Relaxed structures from a DFT study of Mg in place of Ga paired with O in place of N at the 180° domain wall on (10-10) in wurtzite GaN

They can include metastable forms and reference structures, such as a clean host or a free molecule. Learned potentials proposed many of the starting structures, and made any amorphous part.

The defect with the wall at one place (Ga107MgN107O), relaxed in r2SCAN+rVV10:
216
Lattice="10.3488 0 0 0 9.5308 0 0.0003 1.5883 24.8542" pbc="T T T"
N 2.849 2.295 0.97
Ga 4.828 2.295 0.981
N 8.022 2.295 0.971
Ga 10.003 2.294 0.982
N 2.849 5.471 0.971
Ga 4.828 5.472 0.982
N 8.021 5.472 0.972
Ga 10.001 5.472 0.987
N 2.849 8.649 0.97
Ga 4.828 8.649 0.981
N 8.022 8.648 0.971
Ga 10.003 8.649 0.982
Ga 2.221 0.706 1.848
Ga 7.395 0.706 1.849
Ga 2.221 3.883 1.849
Ga 7.394 3.883 1.85
Ga 2.221 7.06 1.849
Ga 7.395 7.06 1.85
N 0.281 0.706 1.867
N 5.455 0.706 1.866
N 0.28 3.882 1.868
N 5.454 3.883 1.866
N 0.28 7.061 1.868
N 5.454 7.06 1.867
N 2.858 0.706 3.693
Ga 4.805 0.706 3.704
N 8.032 0.706 3.693
Ga 9.979 0.706 3.705
N 2.858 3.883 3.693
Ga 4.804 3.883 3.705
N 8.032 3.883 3.694
Ga 9.979 3.882 3.706
N 2.858 7.06 3.693
Ga 4.804 7.06 3.705
N 8.032 7.06 3.694
Ga 9.979 7.06 3.706
N 0.271 2.294 4.612
Ga 2.217 2.294 4.6
N 5.445 2.294 4.612
Ga 7.392 2.294 4.601
N 0.271 5.471 4.611
Ga 2.217 5.471 4.599
N 5.445 5.471 4.611
Ga 7.392 5.471 4.601
N 0.271 8.649 4.611
Ga 2.217 8.649 4.599
N 5.445 8.649 4.612
Ga 7.392 8.649 4.601
N 2.868 2.295 6.438
N 8.042 2.295 6.44
N 2.868 5.471 6.438
N 8.042 5.471 6.439
N 2.868 8.649 6.438
N 8.042 8.649 6.44
Ga 4.808 2.295 6.456
Ga 9.982 2.294 6.456
Ga 4.808 5.471 6.456
Ga 9.982 5.471 6.455
Ga 4.808 8.649 6.456
Ga 9.982 8.649 6.455
N 0.261 0.706 7.333
Ga 2.24 0.706 7.323
N 5.436 0.706 7.335
Ga 7.415 0.706 7.325
N 0.261 3.883 7.333
Ga 2.241 3.883 7.323
N 5.436 3.883 7.335
Ga 7.415 3.883 7.325
N 0.262 7.06 7.329
Ga 2.242 7.06 7.321
N 5.435 7.06 7.333
Ga 7.415 7.06 7.324
Ga 0.329 0.706 9.275
N 2.309 0.706 9.265
Ga 5.503 0.706 9.276
N 7.482 0.706 9.268
Ga 0.329 3.883 9.274
N 2.309 3.883 9.265
Ga 5.503 3.883 9.276
N 7.482 3.883 9.268
Ga 0.33 7.06 9.269
N 2.309 7.06 9.263
Ga 5.503 7.06 9.275
N 7.481 7.06 9.267
Ga 2.935 2.295 10.146
Ga 8.111 2.295 10.147
Ga 2.935 5.472 10.144
Ga 8.111 5.472 10.145
Ga 2.935 8.648 10.144
Ga 8.111 8.648 10.145
N 4.876 2.295 10.163
N 10.05 2.295 10.158
N 4.876 5.472 10.161
N 10.05 5.474 10.155
N 4.876 8.648 10.161
N 10.05 8.646 10.155
Ga 0.352 2.295 11.997
N 2.299 2.295 11.988
Ga 5.528 2.295 11.998
N 7.475 2.295 11.995
Ga 0.356 5.476 11.99
N 2.302 5.473 11.987
Ga 5.527 5.473 11.996
N 7.472 5.473 11.99
Ga 0.356 8.644 11.991
N 2.302 8.647 11.987
Ga 5.527 8.648 11.996
N 7.472 8.647 11.991
Ga 2.933 3.883 12.903
N 4.886 3.884 12.906
Ga 8.116 3.888 12.898
N 10.062 3.893 12.891
Ga 2.936 7.06 12.905
N 4.887 7.06 12.908
Ga 8.113 7.06 12.904
N 10.061 7.06 12.905
Ga 2.933 10.237 12.903
N 4.886 10.236 12.906
Ga 8.117 10.232 12.898
N 10.062 10.227 12.891
Ga 0.349 3.876 14.735
N 2.305 3.881 14.738
Ga 5.522 3.893 14.737
N 7.467 3.891 14.748
Ga 0.354 7.06 14.742
N 2.302 7.06 14.74
Ga 5.523 7.06 14.742
N 7.474 7.06 14.742
Ga 0.349 10.244 14.735
N 2.304 10.239 14.738
Ga 5.522 10.227 14.737
N 7.467 10.229 14.748
Ga 8.148 2.295 15.57
N 10.033 2.295 15.583
Ga 2.941 2.295 15.666
N 4.92 2.295 15.651
Ga 2.931 5.47 15.66
N 4.883 5.473 15.659
Ga 8.126 5.477 15.654
N 10.068 5.472 15.657
N 4.883 8.647 15.659
Ga 8.126 8.643 15.654
N 10.068 8.648 15.657
Ga 2.93 8.65 15.66
Mg 0.361 2.295 17.494
N 2.401 2.295 17.494
Ga 5.437 2.295 17.496
O 7.475 2.295 17.495
Ga 0.35 5.466 17.504
N 2.306 5.471 17.497
Ga 5.52 5.48 17.491
N 7.466 5.47 17.483
N 2.306 8.649 17.497
Ga 5.52 8.64 17.491
Ga 0.35 8.654 17.504
N 7.466 8.65 17.483
Ga 2.942 3.876 18.408
N 4.921 3.891 18.419
Ga 2.933 7.06 18.412
N 4.886 7.06 18.416
Ga 8.125 7.06 18.409
N 10.066 7.06 18.411
Ga 2.942 10.244 18.408
N 4.921 10.229 18.419
N 10.032 3.943 18.452
Ga 8.149 3.959 18.456
Ga 8.149 10.162 18.456
N 10.032 10.178 18.452
Ga 0.347 3.892 20.248
N 2.304 3.886 20.248
N 2.298 7.06 20.249
N 7.477 7.06 20.242
Ga 0.347 10.229 20.248
N 2.304 10.234 20.248
Ga 5.521 3.884 20.264
N 7.467 3.875 20.251
Ga 0.346 7.06 20.252
Ga 5.524 7.06 20.251
Ga 5.521 10.236 20.264
N 7.467 10.245 20.251
Ga 2.935 2.295 21.157
N 4.884 2.295 21.169
Ga 8.13 2.295 21.166
N 10.069 2.295 21.171
Ga 2.939 5.473 21.159
N 4.888 5.474 21.169
Ga 8.124 5.475 21.166
N 10.064 5.478 21.185
Ga 2.939 8.648 21.159
N 4.888 8.646 21.169
Ga 8.124 8.645 21.165
N 10.064 8.642 21.185
Ga 0.351 2.295 23.013
N 2.292 2.295 22.997
Ga 5.523 2.295 23.014
N 7.465 2.295 22.995
Ga 0.351 5.474 23.02
N 2.293 5.472 22.998
Ga 5.523 5.472 23.014
N 7.464 5.471 22.995
Ga 0.351 8.646 23.02
N 2.293 8.648 22.998
Ga 5.523 8.648 23.014
N 7.464 8.649 22.995
Ga 2.918 3.883 23.882
N 4.898 3.883 23.892
Ga 8.094 3.883 23.883
N 10.072 3.883 23.896
Ga 2.919 7.06 23.884
N 4.899 7.06 23.894
Ga 8.095 7.06 23.884
N 10.073 7.06 23.903
Ga 2.918 10.237 23.882
N 4.898 10.237 23.892
Ga 8.094 10.237 23.883
N 10.073 10.237 23.896

The defect with the wall at one place (Ga107MgN107O), relaxed in r2SCAN+rVV10:
216
Lattice="10.3488 0 0 0 9.5308 0 0.0003 1.5883 24.8542" pbc="T T T"
N 2.862 2.294 0.969
Ga 4.84 2.294 0.98
N 8.035 2.294 0.97
Ga 10.015 2.294 0.972
N 2.862 5.471 0.971
Ga 4.84 5.471 0.98
N 8.036 5.471 0.971
Ga 10.016 5.471 0.978
N 2.861 8.648 0.97
Ga 4.84 8.648 0.98
N 8.036 8.648 0.971
Ga 10.016 8.648 0.978
Ga 2.234 0.706 1.849
Ga 7.408 0.706 1.849
Ga 2.234 3.882 1.849
Ga 7.408 3.882 1.849
N 0.294 0.709 1.857
N 5.468 0.705 1.866
N 0.294 3.88 1.857
N 5.468 3.883 1.866
N 0.294 7.06 1.861
Ga 2.234 7.059 1.85
N 5.468 7.06 1.867
Ga 7.409 7.06 1.851
N 2.871 0.706 3.692
Ga 4.815 0.706 3.702
N 8.044 0.707 3.695
Ga 9.992 0.711 3.692
N 2.871 3.882 3.692
Ga 4.815 3.882 3.702
N 8.044 3.881 3.695
Ga 9.992 3.878 3.693
N 2.87 7.059 3.694
Ga 4.814 7.06 3.703
N 8.046 7.06 3.697
Ga 9.996 7.06 3.699
N 0.283 2.294 4.607
Ga 2.234 2.294 4.608
N 5.458 2.294 4.613
Ga 7.407 2.294 4.608
N 0.282 5.461 4.59
Ga 2.231 5.469 4.607
N 5.461 5.471 4.614
Ga 7.41 5.469 4.604
Ga 2.231 8.649 4.608
N 5.461 8.648 4.614
N 0.282 8.659 4.59
Ga 7.41 8.65 4.604
N 2.869 2.294 6.444
Ga 4.814 2.294 6.446
N 8.046 2.294 6.445
Ga 9.999 2.294 6.446
N 2.872 5.468 6.443
Ga 4.81 5.465 6.445
Ga 10.011 5.478 6.435
Ga 10.01 8.641 6.435
N 2.872 8.651 6.443
Ga 4.81 8.654 6.445
N 8.046 5.472 6.456
N 8.046 8.647 6.456
N 0.289 7.059 7.283
Ga 7.376 7.059 7.297
N 0.28 0.706 7.359
Ga 2.229 0.705 7.363
N 5.458 0.706 7.364
Ga 7.404 0.71 7.357
N 0.281 3.882 7.359
Ga 2.229 3.883 7.363
N 5.458 3.882 7.363
Ga 7.404 3.878 7.357
Ga 2.207 7.059 7.352
N 5.453 7.059 7.369
N 2.873 0.708 9.196
Ga 4.81 0.71 9.195
N 8.045 0.696 9.191
Ga 10.012 0.701 9.208
N 2.873 3.881 9.196
Ga 4.81 3.878 9.195
N 8.045 3.892 9.191
Ga 10.012 3.887 9.208
N 2.854 7.06 9.197
Ga 4.793 7.059 9.199
O 7.954 7.06 9.197
Mg 10.011 7.059 9.196
N 0.278 2.294 10.116
Ga 2.224 2.294 10.113
N 5.462 2.294 10.115
Ga 7.41 2.294 10.113
Ga 7.375 5.416 10.146
Ga 2.206 5.464 10.12
N 5.453 5.475 10.114
N 5.453 8.644 10.114
Ga 2.206 8.656 10.12
Ga 7.375 8.703 10.146
N 0.289 5.41 10.157
N 0.289 8.709 10.157
N 2.869 2.294 11.95
N 8.048 2.294 11.946
N 8.046 5.479 11.943
N 8.046 8.639 11.943
Ga 4.817 2.294 11.953
Ga 10.005 2.294 11.955
N 2.872 5.471 11.955
Ga 4.812 5.472 11.96
Ga 10.013 5.461 11.953
N 2.872 8.649 11.955
Ga 4.812 8.647 11.96
Ga 10.013 8.659 11.953
N 0.28 3.874 12.892
Ga 2.224 3.882 12.863
N 5.459 3.883 12.867
Ga 7.405 3.88 12.863
N 0.28 7.059 12.876
Ga 2.225 7.06 12.861
N 5.457 7.059 12.87
Ga 7.4 7.059 12.867
N 0.28 10.245 12.892
Ga 2.224 10.237 12.863
N 5.459 10.236 12.867
Ga 7.405 10.239 12.863
N 2.88 3.882 14.7
Ga 4.819 3.882 14.714
N 8.053 3.884 14.696
Ga 9.996 3.88 14.725
N 2.878 7.059 14.7
Ga 4.818 7.059 14.716
N 8.054 7.059 14.697
Ga 9.998 7.059 14.715
N 2.88 10.238 14.7
Ga 4.819 10.237 14.713
N 8.053 10.235 14.696
Ga 9.996 10.239 14.724
N 0.27 2.294 15.609
Ga 2.25 2.294 15.588
N 5.448 2.294 15.592
Ga 7.425 2.294 15.583
N 0.271 5.471 15.6
Ga 2.251 5.471 15.585
N 5.448 5.471 15.593
Ga 7.426 5.471 15.585
N 0.271 8.648 15.6
Ga 2.251 8.648 15.585
N 5.448 8.648 15.593
Ga 7.426 8.648 15.585
Ga 0.343 2.294 17.546
N 2.323 2.294 17.531
Ga 5.516 2.294 17.536
N 7.496 2.294 17.525
Ga 0.342 5.471 17.54
N 2.322 5.471 17.529
Ga 5.516 5.471 17.537
N 7.495 5.471 17.526
Ga 0.342 8.648 17.54
N 2.322 8.648 17.529
Ga 5.516 8.648 17.536
N 7.495 8.648 17.526
Ga 2.949 3.883 18.407
N 4.89 3.882 18.422
Ga 8.123 3.882 18.405
N 10.063 3.884 18.427
Ga 2.949 7.06 18.406
N 4.889 7.059 18.422
Ga 8.123 7.059 18.405
N 10.063 7.06 18.425
Ga 2.949 10.236 18.407
N 4.89 10.236 18.422
Ga 8.123 10.236 18.405
N 10.063 10.235 18.427
N 7.486 3.882 20.25
N 7.485 7.06 20.25
N 7.485 10.236 20.25
Ga 0.364 3.883 20.264
N 2.311 3.883 20.252
Ga 5.539 3.883 20.262
Ga 0.364 7.06 20.263
N 2.311 7.06 20.251
Ga 5.539 7.059 20.261
Ga 0.364 10.236 20.264
N 2.312 10.236 20.252
Ga 5.539 10.236 20.261
Ga 2.951 2.294 21.158
N 4.898 2.294 21.169
Ga 8.126 2.294 21.157
N 10.073 2.294 21.169
Ga 2.952 5.471 21.158
N 4.898 5.471 21.169
Ga 8.126 5.471 21.157
N 10.072 5.472 21.169
Ga 2.952 8.648 21.158
N 4.899 8.648 21.169
Ga 8.126 8.648 21.157
N 10.073 8.648 21.17
Ga 0.361 2.294 23.012
N 2.302 2.294 22.997
Ga 5.535 2.294 23.013
N 7.476 2.293 22.996
Ga 0.361 5.472 23.013
N 2.302 5.471 22.997
Ga 5.535 5.471 23.013
N 7.475 5.472 22.996
Ga 0.361 8.648 23.014
N 2.302 8.648 22.997
Ga 5.536 8.648 23.014
N 7.476 8.648 22.997
Ga 2.929 3.882 23.882
N 4.909 3.882 23.891
Ga 8.101 3.883 23.88
N 10.08 3.882 23.886
Ga 2.929 7.059 23.883
N 4.908 7.06 23.892
Ga 8.103 7.06 23.882
N 10.082 7.059 23.89
Ga 2.929 10.236 23.883
N 4.908 10.236 23.892
Ga 8.103 10.236 23.882
N 10.082 10.236 23.89

The defect with the wall at one place (Ga107MgN107O), relaxed in r2SCAN+rVV10:
216
Lattice="10.3488 0 0 0 9.5308 0 0.0003 1.5883 24.8542" pbc="T T T"
N 2.852 2.295 0.966
Ga 4.831 2.295 0.976
N 8.026 2.295 0.968
Ga 10.006 2.294 0.976
N 2.852 5.472 0.966
Ga 4.831 5.472 0.976
N 8.026 5.472 0.968
Ga 10.006 5.473 0.976
N 2.852 8.649 0.967
Ga 4.832 8.649 0.977
N 8.026 8.649 0.968
Ga 10.006 8.649 0.977
Ga 2.224 0.707 1.844
Ga 7.399 0.706 1.846
Ga 2.224 3.884 1.843
Ga 7.398 3.883 1.845
Ga 2.224 7.06 1.845
Ga 7.399 7.061 1.846
N 0.284 0.707 1.861
N 5.458 0.706 1.862
N 0.284 3.884 1.858
N 5.458 3.884 1.861
N 0.284 7.06 1.861
N 5.458 7.061 1.862
N 2.862 0.707 3.689
Ga 4.808 0.706 3.7
N 8.036 0.706 3.692
Ga 9.983 0.707 3.7
N 2.862 3.883 3.687
Ga 4.808 3.884 3.699
N 8.036 3.884 3.69
Ga 9.983 3.883 3.695
N 2.862 7.06 3.689
Ga 4.808 7.061 3.701
N 8.036 7.061 3.692
Ga 9.983 7.061 3.7
N 0.274 2.297 4.601
Ga 2.22 2.296 4.594
N 5.449 2.295 4.607
Ga 7.396 2.295 4.597
N 0.274 5.47 4.601
Ga 2.22 5.471 4.595
N 5.449 5.471 4.607
Ga 7.395 5.471 4.597
N 0.273 8.649 4.605
Ga 2.219 8.649 4.595
N 5.451 8.649 4.608
Ga 7.397 8.649 4.6
N 2.872 2.297 6.432
Ga 4.809 2.298 6.449
N 8.045 2.295 6.438
Ga 9.988 2.297 6.446
N 2.872 5.469 6.432
Ga 4.809 5.469 6.449
N 8.045 5.472 6.438
Ga 9.988 5.47 6.446
N 2.872 8.649 6.432
Ga 4.809 8.649 6.45
N 8.045 8.649 6.445
Ga 9.991 8.649 6.455
N 0.271 0.714 7.314
Ga 2.245 0.708 7.317
N 5.436 0.708 7.329
Ga 7.412 0.71 7.319
N 0.263 3.884 7.328
Ga 2.242 3.884 7.32
N 5.439 3.883 7.331
Ga 7.417 3.884 7.323
N 0.271 7.053 7.314
Ga 2.245 7.059 7.317
N 5.436 7.059 7.329
Ga 7.412 7.057 7.319
Ga 0.33 0.701 9.262
N 2.317 0.704 9.258
Ga 5.492 0.717 9.268
N 7.463 0.717 9.277
Ga 0.332 3.884 9.273
N 2.309 3.884 9.262
Ga 5.499 3.884 9.273
N 7.48 3.884 9.267
Ga 0.33 7.066 9.262
N 2.317 7.063 9.258
Ga 5.491 7.05 9.268
N 7.463 7.051 9.276
Ga 8.143 8.649 10.043
Ga 2.926 2.294 10.147
Ga 8.121 2.3 10.142
Ga 2.925 5.473 10.147
Ga 8.121 5.467 10.142
N 10.019 8.649 10.075
N 4.869 2.298 10.162
N 10.056 2.294 10.157
N 4.869 5.469 10.162
N 10.056 5.473 10.157
Ga 2.936 8.649 10.155
N 4.904 8.649 10.153
Ga 0.351 2.289 12.007
N 2.303 2.294 11.993
Ga 5.521 2.304 11.994
N 7.463 2.294 11.98
Ga 0.35 5.479 12.007
N 2.302 5.473 11.993
Ga 5.521 5.463 11.994
N 7.463 5.473 11.98
Mg 0.358 8.649 11.991
N 2.396 8.649 11.989
Ga 5.439 8.649 11.998
O 7.468 8.649 11.993
Ga 2.928 3.884 12.907
N 4.883 3.884 12.912
Ga 8.12 3.884 12.904
N 10.062 3.884 12.906
Ga 8.142 6.987 12.95
N 10.027 7.002 12.947
Ga 2.936 7.069 12.903
N 4.917 7.053 12.915
Ga 2.936 10.229 12.903
N 4.917 10.245 12.915
Ga 8.142 10.311 12.95
N 10.027 10.296 12.946
Ga 0.345 3.883 14.746
N 2.297 3.883 14.745
Ga 5.524 3.883 14.746
N 7.475 3.883 14.739
Ga 0.346 7.053 14.741
N 2.302 7.057 14.744
N 7.465 7.069 14.748
Ga 0.346 10.245 14.741
N 2.302 10.24 14.744
N 7.465 10.229 14.748
Ga 5.52 7.06 14.758
Ga 5.52 10.238 14.758
Ga 2.933 2.296 15.662
N 4.886 2.297 15.665
Ga 8.118 2.298 15.668
N 10.062 2.301 15.68
Ga 2.933 5.471 15.662
N 4.886 5.469 15.665
Ga 8.118 5.469 15.668
N 10.062 5.466 15.68
Ga 2.929 8.649 15.659
N 4.882 8.649 15.665
Ga 8.123 8.649 15.669
N 10.066 8.649 15.667
Ga 0.352 2.297 17.506
N 2.302 2.296 17.5
Ga 5.524 2.296 17.5
N 7.473 2.295 17.497
Ga 0.352 5.469 17.506
N 2.302 5.471 17.5
Ga 5.524 5.471 17.5
N 7.473 5.472 17.497
Ga 0.352 8.649 17.499
N 2.301 8.649 17.498
Ga 5.524 8.649 17.499
N 7.474 8.649 17.497
Ga 2.939 3.883 18.415
N 4.889 3.883 18.416
Ga 8.115 3.883 18.415
N 10.062 3.883 18.425
Ga 2.939 7.06 18.413
N 4.888 7.06 18.415
Ga 8.115 7.06 18.414
N 10.063 7.061 18.418
Ga 2.939 10.237 18.413
N 4.889 10.237 18.415
Ga 8.115 10.237 18.414
N 10.063 10.237 18.418
N 7.475 3.883 20.249
N 2.301 7.06 20.249
N 7.475 7.06 20.248
N 2.301 10.237 20.248
N 7.475 10.237 20.248
Ga 0.351 3.883 20.257
N 2.301 3.883 20.25
Ga 5.525 3.883 20.252
Ga 0.351 7.061 20.253
Ga 5.525 7.06 20.251
Ga 0.351 10.237 20.253
Ga 5.525 10.237 20.251
Ga 2.944 2.295 21.158
N 4.89 2.295 21.166
Ga 8.119 2.295 21.158
N 10.064 2.294 21.168
Ga 2.944 5.472 21.158
N 4.89 5.472 21.166
Ga 8.119 5.472 21.158
N 10.064 5.473 21.169
Ga 2.944 8.649 21.157
N 4.89 8.649 21.165
Ga 8.119 8.649 21.157
N 10.064 8.649 21.167
Ga 0.352 2.294 23.011
N 2.292 2.295 22.994
Ga 5.526 2.295 23.009
N 7.467 2.295 22.994
Ga 0.352 5.472 23.011
N 2.293 5.472 22.994
Ga 5.526 5.472 23.009
N 7.467 5.472 22.994
Ga 0.352 8.649 23.01
N 2.292 8.649 22.994
Ga 5.526 8.649 23.009
N 7.467 8.649 22.994
Ga 2.92 3.883 23.879
N 4.899 3.883 23.888
Ga 8.094 3.883 23.879
N 10.073 3.883 23.889
Ga 2.92 7.061 23.879
N 4.9 7.061 23.888
Ga 8.094 7.06 23.879
N 10.073 7.061 23.889
Ga 2.92 10.237 23.879
N 4.9 10.237 23.889
Ga 8.095 10.237 23.88
N 10.073 10.237 23.889

The defect with the wall at one place (Ga107MgN107O), relaxed in r2SCAN+rVV10:
216
Lattice="10.3488 0 0 0 9.5308 0 0.0003 1.5883 24.8542" pbc="T T T"
N 2.853 2.294 0.967
Ga 4.832 2.295 0.977
N 8.026 2.295 0.968
Ga 10.006 2.294 0.974
N 2.853 5.472 0.967
Ga 4.832 5.472 0.977
N 8.026 5.472 0.968
Ga 10.006 5.472 0.974
N 2.853 8.649 0.967
Ga 4.832 8.649 0.977
N 8.027 8.649 0.968
Ga 10.006 8.648 0.975
Ga 2.226 0.706 1.846
Ga 7.4 0.706 1.847
Ga 2.226 3.883 1.845
Ga 7.4 3.883 1.846
Ga 2.226 7.06 1.846
Ga 7.4 7.06 1.847
N 0.285 0.706 1.859
N 5.46 0.706 1.863
N 0.285 3.883 1.855
N 5.459 3.883 1.863
N 0.285 7.06 1.859
N 5.459 7.06 1.863
N 2.863 0.706 3.689
Ga 4.809 0.706 3.699
N 8.038 0.706 3.692
Ga 9.984 0.707 3.696
N 2.864 3.883 3.688
Ga 4.809 3.883 3.7
N 8.037 3.883 3.691
Ga 9.983 3.883 3.69
N 2.863 7.06 3.689
Ga 4.809 7.06 3.699
N 8.038 7.06 3.692
Ga 9.984 7.06 3.696
N 0.277 2.298 4.598
Ga 2.227 2.295 4.601
N 5.452 2.294 4.609
Ga 7.401 2.295 4.603
N 0.277 5.468 4.598
Ga 2.227 5.471 4.601
N 5.452 5.472 4.61
Ga 7.401 5.472 4.604
N 0.277 8.649 4.601
Ga 2.227 8.649 4.602
N 5.453 8.649 4.61
Ga 7.403 8.649 4.605
N 2.866 2.296 6.437
Ga 4.813 2.294 6.446
N 8.038 2.295 6.443
Ga 9.991 2.3 6.434
N 2.866 5.471 6.437
Ga 4.813 5.472 6.446
N 8.038 5.471 6.443
Ga 9.991 5.466 6.434
N 2.865 8.649 6.439
Ga 4.812 8.649 6.445
N 8.042 8.649 6.445
Ga 9.996 8.649 6.441
N 0.276 0.718 7.334
Ga 2.22 0.707 7.348
Ga 7.401 0.708 7.348
Ga 2.222 3.883 7.348
Ga 7.396 3.883 7.35
N 0.276 7.048 7.333
Ga 2.22 7.059 7.348
Ga 7.401 7.059 7.348
N 5.455 0.704 7.364
N 0.276 3.883 7.353
N 5.451 3.883 7.36
N 5.455 7.063 7.364
N 2.879 0.708 9.181
Ga 4.807 0.716 9.2
N 8.05 0.706 9.201
Ga 10.007 0.697 9.188
N 2.87 3.883 9.187
Ga 4.806 3.883 9.2
N 8.049 3.883 9.188
Ga 9.995 3.883 9.201
N 2.879 7.058 9.181
Ga 4.807 7.051 9.2
N 8.05 7.061 9.201
Ga 10.007 7.069 9.188
N 0.28 8.648 10.002
Ga 7.407 8.649 10.03
N 0.264 2.293 10.078
Ga 2.24 2.292 10.073
N 5.441 2.297 10.083
Ga 7.419 2.299 10.071
N 0.264 5.473 10.078
Ga 2.24 5.474 10.073
N 5.44 5.47 10.083
Ga 7.419 5.467 10.071
Ga 2.222 8.648 10.072
N 5.466 8.649 10.099
Ga 0.326 2.289 12.03
N 2.313 2.296 12.015
Ga 5.498 2.304 12.024
N 7.471 2.292 12.013
Ga 0.326 5.478 12.03
N 2.313 5.47 12.015
Ga 5.498 5.463 12.024
N 7.471 5.475 12.013
Mg 0.347 8.648 12.02
N 2.449 8.649 11.979
Ga 5.34 8.649 12.003
O 7.484 8.649 12.03
Ga 2.927 3.883 12.899
N 4.872 3.883 12.917
Ga 8.121 3.883 12.897
N 10.053 3.883 12.909
N 4.9 7.049 12.923
Ga 8.141 6.996 12.946
Ga 2.929 7.06 12.893
Ga 2.929 10.237 12.893
N 4.9 10.248 12.923
Ga 8.142 10.302 12.946
N 10.023 7.005 12.951
N 10.024 10.292 12.951
N 2.295 3.883 14.744
N 7.474 3.883 14.739
Ga 0.346 7.052 14.748
N 2.299 7.058 14.742
N 7.464 7.069 14.749
Ga 0.346 10.245 14.748
N 2.299 10.239 14.742
N 7.464 10.228 14.749
Ga 0.346 3.883 14.751
Ga 5.526 3.883 14.753
Ga 5.522 7.061 14.764
Ga 5.522 10.236 14.764
Ga 2.929 2.295 15.659
N 4.883 2.296 15.664
Ga 8.114 2.298 15.666
N 10.059 2.301 15.68
Ga 2.929 5.471 15.659
N 4.883 5.47 15.664
Ga 8.114 5.468 15.666
N 10.059 5.465 15.68
Ga 2.925 8.649 15.657
N 4.878 8.649 15.666
Ga 8.119 8.649 15.67
N 10.063 8.648 15.668
Ga 0.349 2.297 17.506
N 2.299 2.295 17.498
Ga 5.521 2.295 17.501
N 7.47 2.294 17.497
Ga 0.349 5.469 17.506
N 2.299 5.471 17.498
Ga 5.521 5.471 17.501
N 7.47 5.472 17.497
Ga 0.349 8.649 17.5
N 2.298 8.649 17.497
Ga 5.521 8.648 17.501
N 7.471 8.649 17.499
Ga 2.936 3.883 18.413
N 4.885 3.883 18.416
Ga 8.112 3.883 18.414
N 10.059 3.883 18.425
Ga 2.936 7.06 18.412
N 4.885 7.06 18.415
Ga 8.112 7.06 18.414
N 10.06 7.06 18.418
Ga 2.936 10.237 18.412
N 4.885 10.237 18.415
Ga 8.112 10.237 18.414
N 10.06 10.237 18.418
N 2.299 3.883 20.249
N 7.472 3.883 20.249
N 2.299 7.06 20.248
N 7.473 7.06 20.249
N 2.299 10.237 20.248
N 7.473 10.237 20.248
Ga 0.349 3.883 20.257
Ga 5.522 3.883 20.252
Ga 0.348 7.06 20.253
Ga 5.522 7.06 20.252
Ga 0.348 10.237 20.252
Ga 5.522 10.237 20.251
Ga 2.941 2.294 21.157
N 4.887 2.294 21.166
Ga 8.116 2.295 21.158
N 10.061 2.294 21.168
Ga 2.941 5.472 21.157
N 4.887 5.472 21.166
Ga 8.116 5.472 21.158
N 10.062 5.472 21.168
Ga 2.941 8.649 21.157
N 4.887 8.649 21.166
Ga 8.116 8.649 21.157
N 10.061 8.649 21.167
Ga 0.35 2.294 23.01
N 2.291 2.294 22.994
Ga 5.524 2.295 23.009
N 7.465 2.295 22.994
Ga 0.35 5.472 23.01
N 2.291 5.472 22.994
Ga 5.524 5.472 23.009
N 7.465 5.471 22.994
Ga 0.35 8.649 23.009
N 2.291 8.649 22.994
Ga 5.524 8.649 23.009
N 7.465 8.649 22.994
Ga 2.919 3.883 23.879
N 4.899 3.883 23.889
Ga 8.093 3.883 23.88
N 10.072 3.883 23.887
Ga 2.919 7.06 23.879
N 4.899 7.06 23.889
Ga 8.093 7.06 23.88
N 10.072 7.061 23.887
Ga 2.919 10.237 23.88
N 4.898 10.237 23.889
Ga 8.093 10.237 23.88
N 10.072 10.237 23.888
